Relaxed structures from a DFT study of EtOH adsorbed on bare Pd(111)

They can include metastable forms and reference structures, such as a clean host or a free molecule. Learned potentials proposed many of the starting structures, and made any amorphous part.

A slab (C2H6OPd64), relaxed in r2SCAN+rVV10 with the first 32 atoms held:
73
Lattice="11.0037 0 0 -5.5019 9.5295 0 0 0 28" pbc="T T F"
Pd 0 1.589 5
Pd 2.751 1.589 5
Pd 5.503 1.589 5
Pd 8.254 1.589 5
Pd -1.375 3.971 5
Pd 1.375 3.971 5
Pd 4.127 3.971 5
Pd 6.878 3.971 5
Pd -2.751 6.354 5
Pd 0 6.354 5
Pd 2.751 6.354 5
Pd 5.503 6.354 5
Pd -4.127 8.736 5
Pd -1.375 8.736 5
Pd 1.375 8.736 5
Pd 4.127 8.736 5
Pd 1.375 0.794 7.246
Pd 4.127 0.794 7.246
Pd 6.878 0.794 7.246
Pd 9.629 0.794 7.246
Pd 0 3.177 7.246
Pd 2.751 3.177 7.246
Pd 5.503 3.177 7.246
Pd 8.254 3.177 7.246
Pd -1.375 5.559 7.246
Pd 1.375 5.559 7.246
Pd 4.127 5.559 7.246
Pd 6.878 5.559 7.246
Pd -2.751 7.942 7.246
Pd 0 7.942 7.246
Pd 2.751 7.942 7.246
Pd 5.503 7.942 7.246
Pd 0.003 0.002 9.481
Pd 2.754 0 9.478
Pd 5.505 0.003 9.478
Pd 8.256 0 9.477
Pd -1.37 2.382 9.475
Pd 1.377 2.383 9.476
Pd 4.128 2.384 9.48
Pd 6.881 2.383 9.48
Pd -2.75 4.765 9.476
Pd 0.003 4.773 9.491
Pd 2.756 4.767 9.479
Pd 5.505 4.767 9.481
Pd -1.366 7.145 9.492
Pd 1.369 7.143 9.499
Pd 4.127 7.15 9.479
Pd -4.125 7.151 9.477
Pd 0.014 1.587 11.741
Pd 2.762 1.592 11.739
Pd 5.517 1.595 11.737
Pd 8.27 1.589 11.737
Pd -1.369 3.956 11.727
Pd 1.396 3.958 11.73
Pd 4.142 3.97 11.74
Pd 6.889 3.968 11.739
Pd -2.756 6.349 11.726
Pd 2.78 6.353 11.736
Pd 5.515 6.352 11.739
Pd -4.117 8.737 11.74
Pd 4.144 8.737 11.739
Pd -1.369 8.754 11.729
Pd 1.401 8.751 11.733
Pd 0.021 6.36 11.788
H -1.099 8.543 13.966
H -0.064 5.131 14.062
O -0.067 6.1 14.071
H -2.144 6.277 14.192
C -1.25 6.553 14.773
C -1.153 8.042 14.949
H -0.263 8.317 15.515
H -2.039 8.421 15.46
H -1.288 6.041 15.74

A slab (C2H6OPd64), relaxed in r2SCAN+rVV10 with the first 32 atoms held:
73
Lattice="11.0037 0 0 -5.5019 9.5295 0 0 0 28" pbc="T T F"
Pd 0 1.589 5
Pd 2.751 1.589 5
Pd 5.503 1.589 5
Pd 8.254 1.589 5
Pd -1.375 3.971 5
Pd 1.375 3.971 5
Pd 4.127 3.971 5
Pd 6.878 3.971 5
Pd -2.751 6.354 5
Pd 0 6.354 5
Pd 2.751 6.354 5
Pd 5.503 6.354 5
Pd -4.127 8.736 5
Pd -1.375 8.736 5
Pd 1.375 8.736 5
Pd 4.127 8.736 5
Pd 1.375 0.794 7.246
Pd 4.127 0.794 7.246
Pd 6.878 0.794 7.246
Pd 9.629 0.794 7.246
Pd 0 3.177 7.246
Pd 2.751 3.177 7.246
Pd 5.503 3.177 7.246
Pd 8.254 3.177 7.246
Pd -1.375 5.559 7.246
Pd 1.375 5.559 7.246
Pd 4.127 5.559 7.246
Pd 6.878 5.559 7.246
Pd -2.751 7.942 7.246
Pd 0 7.942 7.246
Pd 2.751 7.942 7.246
Pd 5.503 7.942 7.246
Pd 2.755 0.001 9.477
Pd -1.373 2.383 9.48
Pd 1.377 2.38 9.478
Pd 4.13 2.39 9.491
Pd 6.883 2.381 9.478
Pd -2.749 4.765 9.478
Pd 0.002 4.766 9.478
Pd 2.759 4.761 9.492
Pd 5.497 4.758 9.495
Pd -4.123 7.144 9.476
Pd -1.373 7.146 9.48
Pd 1.376 7.146 9.477
Pd 4.13 7.148 9.479
Pd -5.499 9.528 9.481
Pd 0.002 9.528 9.477
Pd 2.753 9.528 9.481
Pd 0.007 1.581 11.738
Pd 2.753 1.567 11.728
Pd 5.527 1.567 11.728
Pd 8.268 1.58 11.742
Pd -1.362 3.964 11.74
Pd 1.373 3.966 11.73
Pd 6.906 3.964 11.732
Pd -2.735 6.347 11.739
Pd 0.012 6.347 11.742
Pd 2.755 6.361 11.728
Pd 5.522 6.36 11.731
Pd -4.115 8.726 11.735
Pd -1.361 8.724 11.738
Pd 1.388 8.728 11.74
Pd 4.138 8.731 11.739
Pd 4.142 3.965 11.785
H 2.941 1.593 13.95
O 4.13 4.072 14.053
H 3.271 4.449 14.286
H 5.246 2.428 14.416
C 4.381 2.911 14.878
C 3.2 1.978 14.953
H 2.318 2.475 15.364
H 3.435 1.118 15.583
H 4.67 3.267 15.872

A slab (C2H6OPd64), relaxed in r2SCAN+rVV10 with the first 32 atoms held:
73
Lattice="11.0037 0 0 -5.5019 9.5295 0 0 0 28" pbc="T T F"
Pd 0 1.589 5
Pd 2.751 1.589 5
Pd 5.503 1.589 5
Pd 8.254 1.589 5
Pd -1.375 3.971 5
Pd 1.375 3.971 5
Pd 4.127 3.971 5
Pd 6.878 3.971 5
Pd -2.751 6.354 5
Pd 0 6.354 5
Pd 2.751 6.354 5
Pd 5.503 6.354 5
Pd -4.127 8.736 5
Pd -1.375 8.736 5
Pd 1.375 8.736 5
Pd 4.127 8.736 5
Pd 1.375 0.794 7.246
Pd 4.127 0.794 7.246
Pd 6.878 0.794 7.246
Pd 9.629 0.794 7.246
Pd 0 3.177 7.246
Pd 2.751 3.177 7.246
Pd 5.503 3.177 7.246
Pd 8.254 3.177 7.246
Pd -1.375 5.559 7.246
Pd 1.375 5.559 7.246
Pd 4.127 5.559 7.246
Pd 6.878 5.559 7.246
Pd -2.751 7.942 7.246
Pd 0 7.942 7.246
Pd 2.751 7.942 7.246
Pd 5.503 7.942 7.246
Pd -1.372 2.379 9.48
Pd 1.376 2.379 9.476
Pd 4.13 2.382 9.476
Pd 6.883 2.379 9.476
Pd -2.746 4.763 9.478
Pd 0.002 4.762 9.478
Pd 2.753 4.761 9.479
Pd 5.506 4.761 9.481
Pd -4.124 7.142 9.479
Pd 1.38 7.142 9.478
Pd 4.13 7.145 9.48
Pd -1.371 7.155 9.499
Pd -5.499 9.528 9.477
Pd -2.742 9.523 9.491
Pd -0.003 9.522 9.491
Pd 2.752 9.527 9.478
Pd 0.014 1.577 11.743
Pd 2.757 1.589 11.727
Pd 5.523 1.593 11.726
Pd 8.271 1.579 11.739
Pd -1.361 3.954 11.738
Pd 1.391 3.956 11.74
Pd 4.14 3.961 11.74
Pd 6.893 3.958 11.737
Pd -2.745 6.326 11.735
Pd 0.022 6.323 11.735
Pd 2.771 6.336 11.739
Pd 5.515 6.34 11.739
Pd -4.126 8.723 11.729
Pd 1.409 8.72 11.729
Pd 4.145 8.724 11.739
Pd -1.358 8.711 11.787
H 1.077 8.431 13.962
O -1.528 8.922 14.072
H -2.336 9.457 14.061
H 5.269 1.027 14.192
C 5.006 0.128 14.773
C 0.693 8.755 14.945
H 0.433 7.862 15.513
H 1.5 9.286 15.453
H 4.602 0.442 15.74

A slab (C2H6OPd64), relaxed in r2SCAN+rVV10 with the first 32 atoms held:
73
Lattice="11.0037 0 0 -5.5019 9.5295 0 0 0 28" pbc="T T F"
Pd 0 1.589 5
Pd 2.751 1.589 5
Pd 5.503 1.589 5
Pd 8.254 1.589 5
Pd -1.375 3.971 5
Pd 1.375 3.971 5
Pd 4.127 3.971 5
Pd 6.878 3.971 5
Pd -2.751 6.354 5
Pd 0 6.354 5
Pd 2.751 6.354 5
Pd 5.503 6.354 5
Pd -4.127 8.736 5
Pd -1.375 8.736 5
Pd 1.375 8.736 5
Pd 4.127 8.736 5
Pd 1.375 0.794 7.246
Pd 4.127 0.794 7.246
Pd 6.878 0.794 7.246
Pd 9.629 0.794 7.246
Pd 0 3.177 7.246
Pd 2.751 3.177 7.246
Pd 5.503 3.177 7.246
Pd 8.254 3.177 7.246
Pd -1.375 5.559 7.246
Pd 1.375 5.559 7.246
Pd 4.127 5.559 7.246
Pd 6.878 5.559 7.246
Pd -2.751 7.942 7.246
Pd 0 7.942 7.246
Pd 2.751 7.942 7.246
Pd 5.503 7.942 7.246
Pd 0.001 0 9.478
Pd 8.254 0 9.478
Pd -1.373 2.381 9.48
Pd 1.376 2.38 9.478
Pd 4.127 2.383 9.479
Pd 6.88 2.38 9.476
Pd -2.749 4.763 9.476
Pd -0.001 4.765 9.478
Pd 2.751 4.764 9.48
Pd 5.504 4.763 9.481
Pd 1.378 7.145 9.478
Pd 4.127 7.147 9.48
Pd 6.876 7.146 9.477
Pd -1.374 7.155 9.491
Pd -2.742 9.524 9.494
Pd -0.005 9.524 9.493
Pd 0.007 1.583 11.74
Pd 2.753 1.594 11.732
Pd 5.52 1.596 11.73
Pd 8.264 1.582 11.74
Pd -1.367 3.96 11.739
Pd 1.387 3.962 11.738
Pd 4.137 3.967 11.739
Pd 6.887 3.962 11.738
Pd -2.754 6.331 11.726
Pd 0.018 6.334 11.73
Pd 2.765 6.345 11.74
Pd 5.508 6.345 11.74
Pd -4.133 8.728 11.731
Pd 1.4 8.731 11.733
Pd 4.134 8.728 11.74
Pd -1.368 8.73 11.784
H -0.161 6.371 13.972
O -1.392 8.823 14.056
H -0.538 9.196 14.312
H -2.499 7.16 14.36
C -1.659 7.651 14.859
C -0.47 6.732 14.968
H 0.386 7.232 15.43
H -0.721 5.856 15.57
H -1.992 7.991 15.845

A slab (C2H6OPd64), relaxed in rev-vdW-DF2 with the first 32 atoms held:
73
Lattice="11.0752 0 0 -5.5376 9.5914 0 0 0 28.182" pbc="T T F"
Pd 0 1.599 5.033
Pd 2.769 1.599 5.033
Pd 5.539 1.599 5.033
Pd 8.308 1.599 5.033
Pd -1.384 3.997 5.033
Pd 1.384 3.997 5.033
Pd 4.154 3.997 5.033
Pd 6.923 3.997 5.033
Pd -2.769 6.395 5.033
Pd 0 6.395 5.033
Pd 2.769 6.395 5.033
Pd 5.539 6.395 5.033
Pd -4.154 8.793 5.033
Pd -1.384 8.793 5.033
Pd 1.384 8.793 5.033
Pd 4.154 8.793 5.033
Pd 1.384 0.799 7.293
Pd 4.154 0.799 7.293
Pd 6.923 0.799 7.293
Pd 9.692 0.799 7.293
Pd 0 3.198 7.293
Pd 2.769 3.198 7.293
Pd 5.539 3.198 7.293
Pd 8.308 3.198 7.293
Pd -1.384 5.595 7.293
Pd 1.384 5.595 7.293
Pd 4.154 5.595 7.293
Pd 6.923 5.595 7.293
Pd -2.769 7.994 7.293
Pd 0 7.994 7.293
Pd 2.769 7.994 7.293
Pd 5.539 7.994 7.293
Pd -0.002 0.004 9.541
Pd 2.767 0.002 9.538
Pd 5.536 0.006 9.537
Pd 8.305 0.002 9.537
Pd -1.384 2.4 9.535
Pd 1.381 2.4 9.536
Pd 4.151 2.402 9.54
Pd 6.922 2.401 9.54
Pd 2.768 4.8 9.539
Pd 5.536 4.8 9.541
Pd 8.303 4.798 9.536
Pd -4.157 7.199 9.536
Pd 4.149 7.198 9.538
Pd -0.002 4.807 9.55
Pd -1.379 7.193 9.552
Pd 1.373 7.192 9.556
Pd 0.005 1.601 11.812
Pd 2.77 1.605 11.81
Pd 5.543 1.609 11.808
Pd 8.313 1.604 11.809
Pd -1.387 3.987 11.798
Pd 1.395 3.988 11.8
Pd 4.158 4 11.811
Pd 6.925 3.998 11.81
Pd -2.782 6.394 11.795
Pd 2.786 6.398 11.805
Pd 5.541 6.397 11.81
Pd -4.152 8.796 11.811
Pd -1.387 8.812 11.801
Pd 1.399 8.811 11.802
Pd 4.16 8.797 11.81
Pd 0.007 6.407 11.864
H -1.157 8.578 14.099
H 0.001 5.171 14.165
O -0.023 6.15 14.179
H -2.11 6.273 14.38
C -1.196 6.579 14.926
C -1.135 8.077 15.091
H -0.215 8.385 15.608
H -2.007 8.432 15.659
H -1.18 6.069 15.904

A slab (C2H6OPd64), relaxed in vdW-DF2 with the first 32 atoms held:
73
Lattice="11.5682 0 0 -5.7841 10.0183 0 0 0 29.4364" pbc="T T F"
Pd 0 1.671 5.257
Pd 2.892 1.671 5.257
Pd 5.785 1.671 5.257
Pd 8.677 1.671 5.257
Pd -1.446 4.175 5.257
Pd 1.445 4.175 5.257
Pd 4.339 4.175 5.257
Pd 7.231 4.175 5.257
Pd -2.892 6.68 5.257
Pd 0 6.68 5.257
Pd 2.892 6.68 5.257
Pd 5.785 6.68 5.257
Pd -4.339 9.184 5.257
Pd -1.446 9.184 5.257
Pd 1.445 9.184 5.257
Pd 4.339 9.184 5.257
Pd 1.445 0.835 7.618
Pd 4.339 0.835 7.618
Pd 7.231 0.835 7.618
Pd 10.123 0.835 7.618
Pd 0 3.34 7.618
Pd 2.892 3.34 7.618
Pd 5.785 3.34 7.618
Pd 8.677 3.34 7.618
Pd -1.446 5.844 7.618
Pd 1.445 5.844 7.618
Pd 4.339 5.844 7.618
Pd 7.231 5.844 7.618
Pd -2.892 8.349 7.618
Pd 0 8.349 7.618
Pd 2.892 8.349 7.618
Pd 5.785 8.349 7.618
Pd 0 0.003 9.963
Pd 2.892 0.001 9.958
Pd 5.785 0.005 9.958
Pd 8.677 0.002 9.958
Pd -1.444 2.507 9.957
Pd 1.444 2.507 9.957
Pd 4.337 2.508 9.961
Pd 7.231 2.508 9.962
Pd -2.894 5.011 9.957
Pd 0.001 5.022 9.977
Pd 2.894 5.013 9.96
Pd 5.784 5.013 9.963
Pd -4.339 7.519 9.957
Pd -1.437 7.511 9.978
Pd 1.435 7.51 9.981
Pd 4.335 7.518 9.96
Pd 0.01 1.67 12.334
Pd 2.898 1.675 12.332
Pd 5.794 1.679 12.33
Pd 8.688 1.674 12.331
Pd -1.445 4.161 12.319
Pd 1.462 4.161 12.322
Pd 4.348 4.175 12.334
Pd 7.237 4.175 12.333
Pd -2.905 6.678 12.316
Pd 2.917 6.681 12.326
Pd 5.792 6.681 12.332
Pd -4.333 9.187 12.333
Pd -1.447 9.207 12.317
Pd 1.468 9.204 12.32
Pd 4.351 9.187 12.332
Pd 0.01 6.691 12.393
O 0.031 6.478 14.848
H -1.104 8.927 14.844
H 0.083 5.507 14.894
H -2.046 6.623 15.179
C -1.116 6.925 15.672
C -1.031 8.436 15.822
H -0.089 8.73 16.286
H -1.859 8.793 16.439
H -1.044 6.426 16.641
